Relaxed point defects in Sr8NiRhFe6O24 (Pm-3m)

Each is one defect in a periodic cell, named by the atoms that it adds and removes. Nearby atoms may have rearranged, and its site needn't be the most stable one. Unless it was free, the lattice is the bulk crystal's, which may come from another functional.

One O vacancy (Fe12Ni2O47Rh2Sr16, net moment 51.3 μB), relaxed in r2SCAN:
79
Lattice="7.6706 7.6706 0 7.6706 0 7.6706 -15.3412 -15.3412 -15.3412" pbc="T T T"
Sr -5.786 -5.845 -13.385
O -11.499 -13.452 -11.52
O -9.535 -11.506 -11.493
O -7.678 -9.591 -11.501
O -5.762 -7.671 -11.506
Sr -9.571 -13.46 -9.579
Sr -5.786 -9.496 -9.626
O -3.833 -7.667 -9.584
O -7.553 -11.506 -9.507
O -3.822 -3.835 -9.55
O -7.568 -13.324 -7.671
O -7.568 -9.688 -7.671
O -3.934 -9.659 -7.671
Ni -7.663 -7.67 -7.671
O -5.683 -7.653 -7.671
Fe -3.847 -7.657 -7.671
O -1.994 -7.694 -7.671
O -3.827 -5.758 -7.671
O -1.962 -3.835 -7.671
Fe -0.125 -3.835 -7.671
O -4.036 -11.506 -5.856
Sr -1.875 -9.541 -5.768
O -3.833 -7.667 -5.757
Sr -1.901 -5.79 -5.762
O -3.822 -3.835 -5.791
O 0.118 -3.835 -5.834
O -0.009 -7.676 -5.684
Sr 1.885 -1.826 -5.715
Rh -3.844 -11.506 -3.852
O -3.828 -9.56 -3.85
Fe -3.831 -7.671 -3.835
O -1.913 -7.671 -3.835
Fe -0.008 -7.671 -3.835
O -0.007 -5.751 -3.84
O -1.864 -3.835 -3.848
Fe 0.005 -3.835 -3.821
O 1.861 -3.835 -3.775
O -0.007 -1.92 -3.84
O 1.909 0 -3.835
O 3.842 1.889 -3.821
O -0.009 -7.665 -1.987
Sr 1.885 1.826 -1.956
Sr -1.901 -9.551 -1.908
Sr -1.875 -5.8 -1.903
Sr 1.891 -5.768 -1.89
O -0.019 -3.835 -1.886
Sr 1.891 -1.902 -1.89
O 3.838 -0.003 -1.914
O 0.007 -5.683 0
Fe 0.027 -3.835 0
O 1.921 -3.835 0
Fe 3.808 -3.835 0
O 0.007 -1.987 0
O 3.844 -1.913 0
Ni 0.008 0 0
O 1.988 -0.018 0
Fe 3.824 -0.014 0
O 5.677 0.023 0
O 3.736 1.989 0
Fe 3.962 3.835 0
O 5.793 3.835 0
Sr 1.891 -5.768 1.89
Sr 1.891 -1.902 1.89
Sr 5.77 -1.881 1.908
O 3.838 -0.003 1.914
Sr 5.795 1.871 1.903
O 7.652 3.835 1.886
O 7.661 0.005 1.987
Fe 3.839 0 3.835
O 5.758 0 3.835
Fe 7.662 0 3.835
O 7.663 1.92 3.84
Fe 7.676 3.835 3.821
O 9.531 3.835 3.775
O 11.513 5.782 3.85
Rh 11.497 3.835 3.852
O 7.661 -0.005 5.684
Sr 5.795 -1.871 5.768
O 11.305 3.835 5.856
